Relaxed surfaces of CdPSbK4 (R3m)

Miller indices refer to the conventional cell with roughly a = 5.9 Å, c = 28.4 Å. A slab's termination, or an adsorbate's site, needn't be the most stable one. Unless it was free, the lattice is the bulk crystal's, which may come from another functional.

A (0001) slab (2 Cd, 8 K, 2 P and 2 Sb atoms), relaxed in r2SCAN with the first 6 atoms held:
14
Lattice="5.8774 0 0 -2.9387 5.09 0 0 0 32.178" pbc="T T F"
K 0 0 13.204
P 0 3.393 14.013
K 2.939 1.697 14.925
K 0 3.393 17.253
Sb 2.939 1.697 18.434
K 0 0 19.429
K 0 0 7.905
Sb 0 3.393 8.95
K 2.939 1.697 10.023
Cd 0 3.393 11.618
Cd 2.939 1.697 21.101
K 0 3.393 22.566
P 2.939 1.697 23.496
K 0 0 24.302

A (11-20) slab (4 Cd, 16 K, 4 P and 4 Sb atoms), relaxed in r2SCAN with the first 14 atoms held:
28
Lattice="10.0626 0 0 -3.4329 9.5837 0 0 0 24.3761" pbc="T T F"
K 7.918 1.034 10.719
K 2.533 2.71 10.719
Sb 5.837 3.893 10.719
Cd 8.343 4.791 10.719
P 0.53 5.597 10.719
K 3.581 6.689 10.719
K -1.376 8.518 10.719
P 2.247 0.805 13.657
K 5.297 1.898 13.657
K 0.341 3.726 13.657
K 6.201 5.826 13.657
K 0.817 7.501 13.657
Sb 4.121 8.685 13.657
Cd 6.626 9.582 13.657
Sb 4.094 8.741 7.732
K 5.219 1.791 7.757
K 6.077 5.996 7.821
Cd 6.637 9.557 7.793
K 0.466 3.471 7.92
K 0.812 7.767 7.903
P 2.238 0.803 8.123
P 0.521 5.594 16.253
K 2.529 2.976 16.473
K -1.251 8.262 16.456
K 7.794 1.205 16.555
Sb 5.81 3.949 16.644
Cd 8.354 4.765 16.583
K 3.503 6.583 16.619

A (10-11) slab (3 Cd, 12 K, 3 P and 3 Sb atoms), relaxed in r2SCAN with the first 7 atoms held:
21
Lattice="5.8774 0 0 -2.9387 9.6239 0 0 0 29.4933" pbc="T T F"
K 0 2.151 12.79
K 2.939 6.436 13.746
P 2.939 3.246 14.318
Cd 2.939 0.894 14.739
Sb 0 7.898 15.208
K 0 4.443 15.827
K 2.939 9.176 16.703
K 2.939 1.444 8.042
K 0 5.478 8.662
P 0 2.357 9.457
Cd 2.939 9.586 9.68
Sb 2.939 6.949 10.027
K 2.939 3.61 10.955
K 0 8.212 11.639
K 2.939 2.898 17.748
K 0 7.33 18.762
P 0 4.101 19.154
Cd 0 1.811 19.846
Sb 2.939 8.794 20.361
K 2.939 5.264 20.576
K 2.939 0.179 21.871

A (1 0 -1 10) slab (5 Cd, 20 K, 5 P and 5 Sb atoms), relaxed in r2SCAN with the first 21 atoms held:
35
Lattice="5.8774 0 0 0 19.4322 0 0 0 30.2209" pbc="T T F"
Sb 2.939 4.8 12.311
K 0 6.767 12.27
K 0 2.743 12.515
Cd 0 10.542 12.469
K 0 14.275 12.743
P 2.939 16.151 12.863
K 0 18.077 12.894
Sb 0 9.245 14.793
K 2.939 11.211 14.751
K 2.939 7.187 14.997
Cd 2.939 14.986 14.95
K 2.939 18.72 15.224
P 0 1.163 15.345
K 2.939 3.089 15.376
K 0 15.655 17.233
Sb 2.939 13.689 17.274
Cd 0 -0.002 17.432
K 0 11.631 17.478
K 0 3.732 17.706
P 2.939 5.608 17.826
K 0 7.534 17.857
K 0 5.958 7.788
P 2.939 7.643 8.121
K 0 9.555 8.108
Cd 2.939 6.21 10.044
K 2.939 9.866 10.526
P 0 11.851 10.468
K 2.939 13.649 10.499
K 2.939 0.868 19.733
K 2.939 16.232 19.845
Sb 0 18.213 19.796
Cd 2.939 4.625 20.01
K 0 1.268 22.403
Sb 2.939 3.33 22.356
K 0 5.155 22.584
